Relaxed structures: Pm-3n Cr3Si(100) on Fm-3m Cu(100)

4 cells of Cr3Si(100) on 13 of Cu(100), with [001] along [015]; the film is strained by +1.9% and +1.9% in the plane and −0.8% along its normal. The learned potential PET-MAD placed the film on the substrate, for up to three pairs of terminations. DFT then relaxed up to 6 Å on each side of the interface, with the rest of the substrate held and the rest of the film rigid, and the same atoms of each slab alone.

The interface (72 Cr, 91 Cu and 24 Si atoms), relaxed in r2SCAN+rVV10:
187
Lattice="-7.5718 -5.0479 0 5.0479 -7.5718 0 0 0 38.4" pbc="T T F"
Cu -2.524 -10.097 7.179
Cu 0 -10.097 7.179
Cu -5.048 -7.573 7.179
Cu -2.524 -7.573 7.179
Cu 0 -7.573 7.179
Cu 2.524 -7.573 7.179
Cu -5.048 -5.049 7.179
Cu -2.524 -5.049 7.179
Cu 0 -5.049 7.179
Cu 2.524 -5.049 7.179
Cu -2.524 -2.525 7.179
Cu 0 -2.525 7.179
Cu 0 -0.001 7.179
Cu -1.263 -11.359 8.896
Cu -3.787 -8.835 8.896
Cu -1.263 -8.835 8.896
Cu 1.261 -8.835 8.896
Cu -6.31 -6.311 8.896
Cu -3.787 -6.311 8.896
Cu -1.263 -6.311 8.896
Cu 1.261 -6.311 8.896
Cu 3.785 -6.311 8.896
Cu -3.787 -3.787 8.896
Cu -1.263 -3.787 8.896
Cu 1.261 -3.787 8.896
Cu -1.263 -1.263 8.896
Cu -2.523 -10.095 10.674
Cu 0.001 -10.095 10.674
Cu -5.047 -7.571 10.674
Cu -2.523 -7.571 10.674
Cu 0.001 -7.571 10.674
Cu 2.525 -7.571 10.674
Cu -7.571 -5.047 10.674
Cu -5.047 -5.047 10.674
Cu -2.523 -5.047 10.674
Cu 0.001 -5.047 10.674
Cu 2.525 -5.047 10.674
Cu -2.523 -2.523 10.674
Cu 0.001 -2.523 10.674
Cu -1.262 -11.358 12.428
Cu -3.786 -8.834 12.428
Cu -1.262 -8.834 12.428
Cu 1.262 -8.834 12.428
Cu -6.31 -6.31 12.428
Cu -3.786 -6.31 12.428
Cu -1.262 -6.31 12.428
Cu 1.262 -6.31 12.428
Cu 3.786 -6.31 12.428
Cu -3.786 -3.786 12.428
Cu -1.262 -3.786 12.428
Cu 1.262 -3.786 12.428
Cu -1.262 -1.262 12.428
Cu -2.574 -10.065 14.171
Cu -0.044 -10.057 14.157
Cu -5.034 -7.644 14.184
Cu -2.475 -7.581 14.161
Cu -5.112 -5.081 14.24
Cu 0.03 -5.06 14.219
Cu 2.516 -5.086 14.198
Cu -2.463 -5.037 14.152
Cu -0.005 -2.563 14.18
Cu -2.447 -2.431 14.179
Cu 4.98 -7.614 14.281
Cu 0.013 -7.53 14.257
Cu 2.489 -7.549 14.278
Cu -3.674 -3.719 15.687
Cu -3.69 -6.406 15.841
Cu -1.4 -11.197 15.902
Cu 1.176 -8.898 15.949
Cu -6.369 -6.579 15.926
Cu -3.715 -8.794 16.042
Cu -1.317 -8.74 16.038
Cu -1.261 -6.173 15.976
Cu 3.715 -6.237 15.993
Cu 1.334 -3.995 15.991
Cu -1.177 -3.643 16.069
Cu -1.396 -1.219 16.293
Cu 1.25 -6.447 16.484
Cu -5.016 -4.959 17.042
Cu -0.308 -9.952 17.945
Cu -0.719 -7.357 17.946
Cu 2.806 -4.745 17.9
Cu -3.1 -3.426 17.93
Cu -4.853 -7.285 17.97
Cu 0.436 -0.708 17.976
Cu -2.45 -10.832 18.067
Cu -2.921 -5.972 18.108
Cu -0.957 -4.845 18.119
Cu 0.653 -3.192 18.099
Cu 1.448 -8.503 18.233
Cu 3.293 -7.167 18.177
Cr -2.725 -8.494 19.096
Cr 1.082 -5.988 19.165
Cr -1.383 -2.101 19.158
Cr -5.143 -4.66 19.283
Si -1.394 -10.34 20.155
Si -3.929 -6.592 20.17
Cr -1.388 -6.285 20.243
Cr 3.636 -5.595 20.239
Si -0.137 -4.04 20.19
Cr 2.369 -3.715 20.218
Cr 1.124 -1.801 20.246
Cr 1.135 -10.081 20.255
Cr -0.129 -8.181 20.266
Si 2.388 -7.824 20.256
Cr 4.899 -7.479 20.283
Cr -2.65 -4.391 20.266
Cr -2.668 -8.468 21.229
Cr 1.115 -5.937 21.267
Cr -5.185 -4.673 21.334
Cr -1.394 -2.152 21.256
Cr -2.343 -10.977 22.424
Cr -0.46 -9.727 22.426
Cr 1.437 -8.468 22.438
Cr -4.872 -7.199 22.422
Si -0.772 -7.205 22.437
Cr 3.332 -7.189 22.44
Cr -2.978 -5.947 22.422
Cr -1.083 -4.681 22.425
Si 3.016 -4.666 22.427
Si -3.281 -3.413 22.445
Cr 0.807 -3.415 22.422
Si 0.481 -0.896 22.445
Cr -2.664 -8.463 23.557
Cr 1.125 -5.938 23.565
Cr -5.186 -4.679 23.579
Cr -1.399 -2.154 23.569
Si -1.4 -10.357 24.647
Cr 1.122 -10.036 24.648
Cr -0.137 -8.151 24.647
Si 2.386 -7.833 24.647
Cr 4.907 -7.512 24.648
Si -3.924 -6.571 24.647
Cr -1.402 -6.25 24.648
Cr 3.649 -5.627 24.647
Cr -2.661 -4.365 24.647
Si -0.138 -4.047 24.647
Cr 2.383 -3.726 24.648
Cr 1.125 -1.842 24.647
Cr -2.664 -8.463 25.754
Cr 1.122 -5.939 25.754
Cr -5.188 -4.678 25.754
Cr -1.402 -2.154 25.754
Cr -2.36 -10.996 26.847
Cr -0.443 -9.717 26.849
Cr 1.426 -8.472 26.847
Cr -4.884 -7.21 26.847
Si -0.77 -7.201 26.846
Cr 3.343 -7.193 26.849
Cr -2.966 -5.931 26.849
Cr -1.098 -4.686 26.847
Si 3.016 -4.677 26.846
Si -3.293 -3.415 26.846
Cr 0.819 -3.407 26.849
Si 0.493 -0.891 26.846
Cr -2.663 -8.464 28.005
Cr 1.123 -5.94 28.005
Cr -5.187 -4.678 28.005
Cr -1.401 -2.154 28.005
Si -1.401 -10.357 29.017
Cr 1.134 -10.058 29.045
Cr -0.15 -8.132 29.044
Si 2.385 -7.833 29.017
Cr 4.919 -7.534 29.045
Si -3.925 -6.572 29.017
Cr -1.39 -6.272 29.045
Cr 3.636 -5.608 29.044
Cr -2.674 -4.346 29.044
Si -0.139 -4.048 29.017
Cr 2.395 -3.748 29.045
Cr 1.112 -1.822 29.044
Cr -2.663 -8.464 30.308
Cr 1.123 -5.94 30.308
Cr -5.187 -4.678 30.308
Cr -1.401 -2.155 30.308
Cr -2.439 -11.049 31.078
Cr -0.366 -9.668 31.076
Cr 1.347 -8.525 31.078
Cr -4.963 -7.263 31.078
Cr 3.419 -7.144 31.076
Cr -2.89 -5.882 31.076
Cr -1.177 -4.739 31.078
Cr 0.896 -3.358 31.076
Si -0.771 -7.202 31.3
Si 3.014 -4.679 31.3
Si -3.295 -3.417 31.3
Si 0.491 -0.893 31.3

The strained slab of Pm-3n Cr3Si(100) alone (72 Cr and 24 Si atoms), relaxed in r2SCAN+rVV10:
96
Lattice="-7.5718 -5.0479 0 5.0479 -7.5718 0 0 0 25.6" pbc="T T F"
Cr -2.683 -8.479 6.765
Cr 1.159 -5.918 6.765
Cr -5.209 -4.695 6.765
Cr -1.362 -2.13 6.765
Si -1.398 -10.357 7.61
Si 2.393 -7.829 7.61
Si -3.922 -6.571 7.61
Si -0.131 -4.043 7.61
Cr 1.118 -10.024 7.787
Cr -0.123 -8.162 7.787
Cr 4.915 -7.515 7.782
Cr -1.406 -6.238 7.787
Cr 3.653 -5.623 7.782
Cr -2.647 -4.377 7.787
Cr 2.391 -3.729 7.782
Cr 1.129 -1.837 7.782
Cr -2.652 -8.459 8.789
Cr 1.124 -5.941 8.788
Cr -5.176 -4.673 8.789
Cr -1.4 -2.155 8.788
Cr -2.333 -10.98 9.914
Cr -0.459 -9.73 9.91
Cr 1.455 -8.455 9.91
Cr -4.857 -7.194 9.914
Si -0.764 -7.2 9.946
Cr 3.329 -7.205 9.913
Cr -2.983 -5.945 9.91
Cr -1.069 -4.669 9.91
Si 3.022 -4.676 9.95
Si -3.288 -3.414 9.946
Cr 0.805 -3.42 9.913
Si 0.498 -0.89 9.95
Cr -2.655 -8.461 11.086
Cr 1.127 -5.939 11.086
Cr -5.179 -4.675 11.086
Cr -1.397 -2.153 11.086
Si -1.394 -10.356 12.149
Cr 1.127 -10.034 12.149
Cr -0.131 -8.15 12.148
Si 2.392 -7.832 12.149
Cr 4.913 -7.51 12.149
Si -3.918 -6.57 12.149
Cr -1.397 -6.248 12.149
Cr 3.655 -5.626 12.148
Cr -2.655 -4.364 12.148
Si -0.132 -4.046 12.149
Cr 2.389 -3.725 12.149
Cr 1.131 -1.84 12.148
Cr -2.658 -8.462 13.255
Cr 1.128 -5.938 13.255
Cr -5.182 -4.676 13.255
Cr -1.396 -2.152 13.255
Cr -2.354 -10.994 14.348
Cr 1.432 -8.47 14.348
Cr -4.878 -7.208 14.348
Si -0.764 -7.199 14.347
Cr -1.092 -4.684 14.348
Si 3.022 -4.675 14.347
Si -3.288 -3.413 14.347
Si 0.498 -0.889 14.347
Cr -0.437 -9.716 14.35
Cr 3.349 -7.192 14.35
Cr -2.961 -5.93 14.35
Cr 0.825 -3.406 14.35
Cr -2.657 -8.462 15.507
Cr 1.129 -5.938 15.507
Cr -5.181 -4.676 15.507
Cr -1.395 -2.152 15.507
Si -1.396 -10.356 16.518
Cr 1.139 -10.056 16.546
Cr -0.144 -8.13 16.546
Si 2.39 -7.832 16.518
Cr 4.925 -7.532 16.546
Si -3.92 -6.57 16.518
Cr -1.385 -6.27 16.546
Cr 3.642 -5.606 16.546
Cr -2.668 -4.344 16.546
Si -0.134 -4.046 16.518
Cr 2.401 -3.746 16.546
Cr 1.118 -1.82 16.546
Cr -2.658 -8.463 17.81
Cr 1.128 -5.939 17.81
Cr -5.182 -4.677 17.81
Cr -1.396 -2.153 17.81
Cr -2.433 -11.047 18.58
Cr -0.361 -9.666 18.578
Cr 1.353 -8.524 18.58
Cr -4.957 -7.261 18.58
Cr 3.425 -7.142 18.578
Cr -2.885 -5.88 18.578
Cr -1.171 -4.738 18.58
Cr 0.901 -3.356 18.578
Si -0.766 -7.201 18.801
Si 3.02 -4.677 18.801
Si -3.29 -3.415 18.801
Si 0.496 -0.891 18.801

The interface (72 Cr, 91 Cu and 24 Si atoms), relaxed in r2SCAN+rVV10:
187
Lattice="-7.5718 -5.0479 0 5.0479 -7.5718 0 0 0 38.4" pbc="T T F"
Cu -2.524 -10.097 6.977
Cu 0 -10.097 6.977
Cu -5.048 -7.573 6.977
Cu -2.524 -7.573 6.977
Cu 0 -7.573 6.977
Cu 2.524 -7.573 6.977
Cu -5.048 -5.049 6.977
Cu -2.524 -5.049 6.977
Cu 0 -5.049 6.977
Cu 2.524 -5.049 6.977
Cu -2.524 -2.525 6.977
Cu 0 -2.525 6.977
Cu 0 -0.001 6.977
Cu -1.263 -11.359 8.695
Cu -3.787 -8.835 8.695
Cu -1.263 -8.835 8.695
Cu 1.261 -8.835 8.695
Cu -6.31 -6.311 8.695
Cu -3.787 -6.311 8.695
Cu -1.263 -6.311 8.695
Cu 1.261 -6.311 8.695
Cu 3.785 -6.311 8.695
Cu -3.787 -3.787 8.695
Cu -1.263 -3.787 8.695
Cu 1.261 -3.787 8.695
Cu -1.263 -1.263 8.695
Cu -2.523 -10.095 10.473
Cu 0.001 -10.095 10.473
Cu -5.047 -7.571 10.473
Cu -2.523 -7.571 10.473
Cu 0.001 -7.571 10.473
Cu 2.525 -7.571 10.473
Cu -7.571 -5.047 10.473
Cu -5.047 -5.047 10.473
Cu -2.523 -5.047 10.473
Cu 0.001 -5.047 10.473
Cu 2.525 -5.047 10.473
Cu -2.523 -2.523 10.473
Cu 0.001 -2.523 10.473
Cu -1.262 -11.358 12.227
Cu -3.786 -8.834 12.227
Cu -1.262 -8.834 12.227
Cu 1.262 -8.834 12.227
Cu -6.31 -6.31 12.227
Cu -3.786 -6.31 12.227
Cu -1.262 -6.31 12.227
Cu 1.262 -6.31 12.227
Cu 3.786 -6.31 12.227
Cu -3.786 -3.786 12.227
Cu -1.262 -3.786 12.227
Cu 1.262 -3.786 12.227
Cu -1.262 -1.262 12.227
Cu -2.535 -12.597 14.003
Cu -2.519 -10.109 14.015
Cu -0.022 -10.097 13.985
Cu -5.057 -7.586 13.98
Cu -2.511 -7.585 13.981
Cu 0.022 -7.569 13.985
Cu 2.518 -7.557 14.014
Cu -5.067 -5.06 13.991
Cu 2.534 -5.069 14.004
Cu -2.525 -5.048 13.988
Cu 0.019 -5.034 13.991
Cu -2.538 -2.51 13.98
Cu 0.009 -2.508 13.98
Cu -3.787 -8.861 15.724
Cu -3.793 -6.369 15.706
Cu -1.223 -6.296 15.706
Cu -3.826 -3.798 15.708
Cu -1.258 -3.726 15.704
Cu -1.264 -1.232 15.722
Cu -1.27 -11.369 15.8
Cu 1.227 -8.872 15.758
Cu -1.227 -8.793 15.758
Cu -6.337 -6.301 15.761
Cu 1.269 -6.295 15.801
Cu 1.288 -3.79 15.761
Cu 3.785 -6.31 15.863
Cu -2.525 -5.049 17.353
Cu -2.474 -9.948 17.454
Cu -5.014 -7.737 17.517
Cu 2.473 -7.721 17.458
Cu -2.48 -7.453 17.55
Cu -5.019 -5.183 17.477
Cu -0.033 -4.904 17.477
Cu -0.038 -2.353 17.511
Cu 0.064 -10.159 17.619
Cu -0.065 -7.497 17.616
Cu -2.569 -2.645 17.55
Cu -2.556 -12.504 17.838
Cu 2.553 -5.159 17.832
Si -3.34 -8.226 19.51
Si 0.65 -5.816 19.495
Cr -3.562 -5.718 19.536
Cr -1.497 -4.358 19.536
Si -5.71 -4.26 19.493
Si -1.719 -1.849 19.507
Cr -1.099 -9.348 19.589
Cr 1.087 -8.301 19.592
Cr -5.426 -6.752 19.636
Cr 0.365 -3.324 19.636
Cr -2.878 -10.685 19.672
Cr 2.865 -6.964 19.672
Cr -1.311 -6.984 20.42
Cr -3.748 -3.093 20.42
Cr 2.47 -4.447 20.518
Cr 0.042 -0.58 20.52
Si -2.53 -5.038 21.65
Cr -1.27 -11 21.727
Cr -2.546 -9.124 21.719
Si -0.007 -8.824 21.702
Cr 2.533 -8.523 21.719
Cr -3.81 -7.226 21.715
Cr 1.258 -6.647 21.728
Cr -5.055 -5.324 21.702
Cr -0.005 -4.751 21.702
Cr -1.25 -2.849 21.715
Si 1.256 -2.514 21.741
Si 3.779 -6.3 21.778
Cr -1.283 -6.928 22.698
Cr 2.504 -4.409 22.743
Cr -3.777 -3.147 22.699
Cr 0.008 -0.618 22.743
Cr -2.839 -10.703 23.931
Cr -0.951 -9.457 23.914
Si -3.158 -8.184 23.909
Cr 0.941 -8.19 23.914
Cr -5.362 -6.925 23.92
Cr 2.828 -6.943 23.932
Cr -3.477 -5.66 23.9
Si 0.618 -5.674 23.909
Si -5.678 -4.401 23.909
Cr -1.582 -4.414 23.9
Cr 0.302 -3.15 23.92
Si -1.902 -1.891 23.909
Cr -1.269 -6.932 25.018
Cr 2.517 -4.408 25.018
Cr -3.793 -3.146 25.018
Cr -0.007 -0.622 25.018
Cr -1.27 -11.027 26.125
Cr -2.529 -9.142 26.124
Si -0.006 -8.824 26.125
Cr 2.515 -8.503 26.125
Cr -3.794 -7.241 26.125
Cr 1.257 -6.619 26.124
Si 3.78 -6.301 26.125
Cr -5.053 -5.356 26.124
Si -2.53 -5.038 26.125
Cr -0.009 -4.717 26.125
Cr -1.267 -2.833 26.124
Si 1.256 -2.515 26.125
Cr -1.267 -6.932 27.167
Cr 2.519 -4.408 27.167
Cr -3.791 -3.146 27.167
Cr -0.005 -0.622 27.167
Cr -2.843 -10.714 28.334
Cr -0.953 -9.455 28.34
Si -3.159 -8.19 28.298
Cr 0.943 -8.19 28.334
Cr -5.367 -6.928 28.334
Cr 2.833 -6.931 28.34
Cr -3.477 -5.669 28.34
Si 0.626 -5.666 28.298
Si -5.683 -4.404 28.298
Cr -1.581 -4.404 28.334
Cr 0.309 -3.145 28.34
Si -1.897 -1.88 28.298
Cr -1.263 -6.929 29.496
Cr 2.523 -4.405 29.496
Cr -3.787 -3.143 29.496
Cr -0.001 -0.619 29.496
Cr -1.205 -11.097 30.505
Cr -2.565 -9.06 30.503
Cr 2.581 -8.573 30.505
Cr -3.729 -7.311 30.505
Cr 1.221 -6.536 30.503
Cr -5.089 -5.274 30.503
Cr 0.057 -4.787 30.505
Cr -1.303 -2.75 30.503
Si 0.006 -8.816 30.584
Si 3.792 -6.292 30.584
Si -2.518 -5.03 30.584
Si 1.268 -2.506 30.584
Cr -1.364 -6.998 31.48
Cr 2.422 -4.474 31.48
Cr -3.888 -3.212 31.48
Cr -0.102 -0.688 31.48

The strained slab of Pm-3n Cr3Si(100) alone (72 Cr and 24 Si atoms), relaxed in r2SCAN+rVV10:
96
Lattice="-7.5718 -5.0479 0 5.0479 -7.5718 0 0 0 25.6" pbc="T T F"
Si -3.163 -8.19 6.772
Si 0.623 -5.666 6.772
Si -5.687 -4.403 6.772
Si -1.901 -1.88 6.772
Cr -2.742 -10.643 6.996
Cr -1.061 -9.522 6.996
Cr 1.044 -8.119 6.996
Cr 2.725 -6.998 6.996
Cr -5.266 -6.857 6.996
Cr -3.585 -5.736 6.995
Cr -1.48 -4.333 6.996
Cr 0.201 -3.213 6.995
Cr -1.27 -6.928 7.774
Cr 2.516 -4.404 7.774
Cr -3.794 -3.142 7.774
Cr -0.008 -0.618 7.774
Cr -1.265 -11.037 9.052
Cr -2.537 -9.129 9.052
Si -0.009 -8.821 9.051
Cr 2.52 -8.513 9.052
Cr -3.789 -7.251 9.052
Cr 1.249 -6.605 9.052
Si 3.777 -6.297 9.05
Cr -5.061 -5.343 9.052
Si -2.533 -5.035 9.05
Cr -0.004 -4.727 9.052
Cr -1.275 -2.819 9.052
Si 1.253 -2.511 9.05
Cr -1.27 -6.928 10.052
Cr 2.516 -4.404 10.052
Cr -3.794 -3.142 10.052
Cr -0.008 -0.618 10.052
Si -3.163 -8.19 11.235
Si 0.623 -5.666 11.235
Si -5.687 -4.404 11.235
Si -1.901 -1.88 11.235
Cr -2.842 -10.71 11.251
Cr -0.96 -9.455 11.251
Cr 0.944 -8.186 11.251
Cr -5.366 -6.924 11.251
Cr 2.826 -6.931 11.251
Cr -3.484 -5.669 11.251
Cr -1.58 -4.4 11.251
Cr 0.302 -3.145 11.251
Cr -1.271 -6.929 12.348
Cr 2.515 -4.405 12.348
Cr -3.795 -3.143 12.348
Cr -0.009 -0.619 12.348
Cr -1.272 -11.024 13.455
Cr -2.53 -9.139 13.454
Si -0.008 -8.821 13.454
Cr 2.514 -8.5 13.455
Cr -3.796 -7.238 13.455
Cr 1.255 -6.615 13.454
Si 3.778 -6.297 13.454
Cr -5.054 -5.353 13.454
Si -2.532 -5.035 13.454
Cr -0.011 -4.714 13.455
Cr -1.269 -2.829 13.454
Si 1.254 -2.512 13.454
Cr -1.269 -6.929 14.497
Cr 2.517 -4.405 14.497
Cr -3.793 -3.143 14.497
Cr -0.007 -0.619 14.497
Si -3.161 -8.187 15.628
Si 0.625 -5.663 15.628
Si -5.685 -4.401 15.628
Si -1.899 -1.877 15.628
Cr -2.844 -10.711 15.664
Cr -0.955 -9.452 15.67
Cr 0.941 -8.187 15.664
Cr -5.368 -6.925 15.664
Cr 2.831 -6.928 15.67
Cr -3.478 -5.666 15.67
Cr -1.583 -4.401 15.664
Cr 0.307 -3.142 15.67
Cr -1.265 -6.926 16.826
Cr 2.521 -4.402 16.826
Cr -3.789 -3.14 16.826
Cr -0.003 -0.616 16.826
Cr -1.207 -11.094 17.835
Cr -2.567 -9.057 17.833
Cr 2.579 -8.57 17.835
Cr -3.731 -7.308 17.835
Cr 1.219 -6.533 17.833
Cr -5.091 -5.271 17.833
Cr 0.055 -4.784 17.835
Cr -1.305 -2.747 17.833
Si 0.004 -8.813 17.914
Si 3.79 -6.289 17.914
Si -2.52 -5.027 17.914
Si 1.266 -2.503 17.914
Cr -1.366 -6.995 18.81
Cr 2.42 -4.471 18.81
Cr -3.89 -3.209 18.81
Cr -0.104 -0.685 18.81
